Relaxed crystal structures

CeFeGe3 (I4mm), relaxed in r2SCAN:
{"group": "I4mm", "cell": {"a": 4.32, "c": 9.945}, "sites": [["Ce", "2a", 0, 0, 0], ["Fe", "2a", 0, 0, 0.3273], ["Ge", "2a", 0, 0, 0.5559], ["Ge", "4b", 0, 0.5, 0.2372]]}

LaFeGe3 (I4mm), relaxed in PBE:
{"group": "I4mm", "cell": {"a": 4.363, "c": 10.029}, "sites": [["La", "2a", 0, 0, 0], ["Fe", "2a", 0, 0, 0.3334], ["Ge", "2a", 0, 0, 0.5606], ["Ge", "4b", 0, 0.5, 0.2433]]}

YCoGe3 (I4mm), relaxed in r2SCAN:
{"group": "I4mm", "cell": {"a": 4.236, "c": 9.738}, "sites": [["Y", "2a", 0, 0, 0], ["Co", "2a", 0, 0, 0.332], ["Ge", "2a", 0, 0, 0.5616], ["Ge", "4b", 0, 0.5, 0.238]]}

LaCoGaGe2 (I4mm), relaxed in r2SCAN:
{"group": "I4mm", "cell": {"a": 4.334, "c": 9.86}, "sites": [["La", "2a", 0, 0, 0], ["Co", "2a", 0, 0, 0.3416], ["Ga", "2a", 0, 0, 0.5773], ["Ge", "4b", 0, 0.5, 0.2481]]}

YCoGaGe2 (I4mm), relaxed in r2SCAN:
{"group": "I4mm", "cell": {"a": 4.227, "c": 9.707}, "sites": [["Y", "2a", 0, 0, 0], ["Co", "2a", 0, 0, 0.3414], ["Ga", "2a", 0, 0, 0.5735], ["Ge", "4b", 0, 0.5, 0.2471]]}

LaNiGaGe2 (I4mm), relaxed in r2SCAN:
{"group": "I4mm", "cell": {"a": 4.36, "c": 9.836}, "sites": [["La", "2a", 0, 0, 0], ["Ni", "2a", 0, 0, 0.3459], ["Ga", "2a", 0, 0, 0.5863], ["Ge", "4b", 0, 0.5, 0.2479]]}

LaNiAlGe2 (I4mm), relaxed in r2SCAN:
{"group": "I4mm", "cell": {"a": 4.388, "c": 9.74}, "sites": [["La", "2a", 0, 0, 0], ["Ni", "2a", 0, 0, 0.3531], ["Al", "2a", 0, 0, 0.5956], ["Ge", "4b", 0, 0.5, 0.2516]]}

LaNiZnGe2 (I4mm), relaxed in r2SCAN:
{"group": "I4mm", "cell": {"a": 4.31, "c": 9.95}, "sites": [["La", "2a", 0, 0, 0], ["Ni", "2a", 0, 0, 0.3481], ["Zn", "2a", 0, 0, 0.5902], ["Ge", "4b", 0, 0.5, 0.2483]]}

AcNiGaGe2 (I4mm), relaxed in r2SCAN:
{"group": "I4mm", "cell": {"a": 4.436, "c": 10.002}, "sites": [["Ac", "2a", 0, 0, 0], ["Ni", "2a", 0, 0, 0.3482], ["Ga", "2a", 0, 0, 0.5916], ["Ge", "4b", 0, 0.5, 0.25]]}

LaNiGaGe2 (Imm2), relaxed in r2SCAN:
{"group": "Imm2", "cell": {"a": 4.272, "b": 4.423, "c": 9.908}, "sites": [["La", "2a", 0, 0, 0], ["Ni", "2a", 0, 0, 0.3435], ["Ge", "2a", 0, 0, 0.5783], ["Ga", "2b", 0, 0.5, 0.2467], ["Ge", "2b", 0, 0.5, 0.7434]]}
